Relaxed structures from a DFT study of N on O's site in SnO2 (P42/mnm)

They can include metastable forms, forms that only their symmetry keeps from distorting, and reference structures, such as a clean host or a free molecule. Many lattices were held, and may come from another functional. Learned potentials proposed many of the starting structures, and made any amorphous part.

A supercell with the defect (1 N, 79 O and 40 Sn atoms, charge +1, net moment 2 μB), relaxed in HSE06:
120
Lattice="9.5191 -4.7596 -6.4013 -4.7596 -9.5191 6.4013 -9.5191 4.7596 -6.4013" pbc="T T T"
O 0.919 -0.917 -11.223
O 1.477 -3.275 -9.605
O -1.463 -1.467 -9.619
O -3.304 1.455 -9.608
O -3.835 -5.734 -7.974
O -0.923 -3.844 -8.009
O 3.841 -3.832 -8.004
Sn -2.375 -2.375 -8.004
Sn 2.401 -2.359 -8.004
O -3.835 -0.926 -8.007
O 0.927 -0.917 -8.011
O -5.677 0.925 -8.001
O -1.459 -6.213 -6.413
O 3.293 -6.213 -6.401
Sn 4.755 -4.766 -6.404
Sn -4.766 -4.75 -6.391
Sn 0.028 -4.732 -6.406
O -3.298 -3.31 -6.406
O 1.471 -3.282 -6.406
O 6.224 -3.318 -6.401
O -6.203 -1.471 -6.403
O -1.452 -1.464 -6.403
Sn -4.757 -0.008 -6.404
Sn -0.004 -0.007 -6.407
O -8.061 1.478 -6.403
O -3.306 1.454 -6.404
N -3.383 -8.147 -6.243
O -5.683 -8.606 -4.82
O -0.912 -8.573 -4.801
O 3.829 -8.606 -4.796
Sn 7.092 -7.185 -4.785
Sn -7.148 -7.138 -4.806
Sn 2.382 -7.138 -4.8
O -3.83 -5.691 -4.804
O 0.911 -5.685 -4.804
O 5.668 -5.7 -4.8
O -5.694 -3.849 -4.795
O -0.924 -3.849 -4.805
O 3.843 -3.831 -4.804
Sn -7.141 -2.375 -4.802
Sn -2.379 -2.381 -4.805
Sn 2.398 -2.363 -4.804
O -8.576 -0.899 -4.811
O -3.836 -0.926 -4.802
O 0.932 -0.912 -4.801
O -5.678 0.924 -4.807
Sn -7.12 2.388 -4.81
Sn -2.293 -7.054 -4.727
O -10.938 -1.413 -3.271
O -1.452 -10.957 -3.21
Sn -4.754 -9.514 -3.209
Sn 0.009 -9.513 -3.194
Sn 4.742 -9.54 -3.2
O 1.46 -8.057 -3.197
O 6.21 -8.099 -3.177
O -3.284 -8.047 -3.198
O -6.222 -6.231 -3.204
O 3.302 -6.217 -3.201
Sn -9.52 -4.755 -3.203
Sn -4.777 -4.775 -3.198
Sn 4.758 -4.761 -3.203
Sn 0.033 -4.728 -3.194
O -8.08 -3.29 -3.198
O -3.316 -3.327 -3.223
O 1.478 -3.288 -3.208
O -6.222 -1.456 -3.203
O -1.465 -1.471 -3.197
Sn -9.479 0.043 -3.218
Sn -4.761 -0.002 -3.204
Sn 0.002 -0.002 -3.205
O -3.307 1.454 -3.201
O -1.426 -6.181 -3.147
Sn -11.789 -2.269 -1.691
Sn 2.371 -11.904 -1.599
O 0.926 -10.44 -1.596
O -5.683 -8.601 -1.609
O -0.919 -8.589 -1.598
O 3.841 -8.616 -1.6
Sn -7.148 -7.148 -1.604
Sn -2.385 -7.142 -1.582
Sn 2.385 -7.136 -1.6
O -8.604 -5.669 -1.603
O -3.848 -5.691 -1.6
O 0.942 -5.662 -1.597
O -10.479 -3.821 -1.574
O -5.694 -3.845 -1.603
O -0.918 -3.827 -1.602
Sn -7.138 -2.376 -1.602
Sn -2.426 -2.425 -1.622
Sn 2.392 -2.376 -1.599
O -8.607 -0.921 -1.608
O -3.852 -0.939 -1.605
O 0.908 -0.938 -1.606
O -1.448 -10.961 -0.001
O 3.314 -10.989 -0.001
Sn 0.007 -9.508 0
O -3.309 -8.069 -0.001
O 1.46 -8.055 -0.001
O -10.975 -6.19 -0.003
O -6.233 -6.226 -0.002
O -1.458 -6.213 -0.001
Sn -9.499 -4.757 0.01
Sn -4.782 -4.776 0
Sn 0.003 -4.752 -0.005
O -8.064 -3.295 -0.002
O -3.327 -3.336 -0.001
O -1.537 -1.521 -0.004
Sn -0.133 -0.133 -0.026
O 0.923 -10.436 1.599
O -5.675 -8.597 1.6
O -0.924 -8.59 1.603
Sn -7.146 -7.152 1.601
Sn -2.388 -7.145 1.577
O -8.593 -5.679 1.607
O -3.849 -5.697 1.605
O -0.916 -3.823 1.593
O -1.456 -10.959 3.207
O -3.278 -8.042 3.223
O -6.218 -6.234 3.205
O -5.699 -8.617 4.794
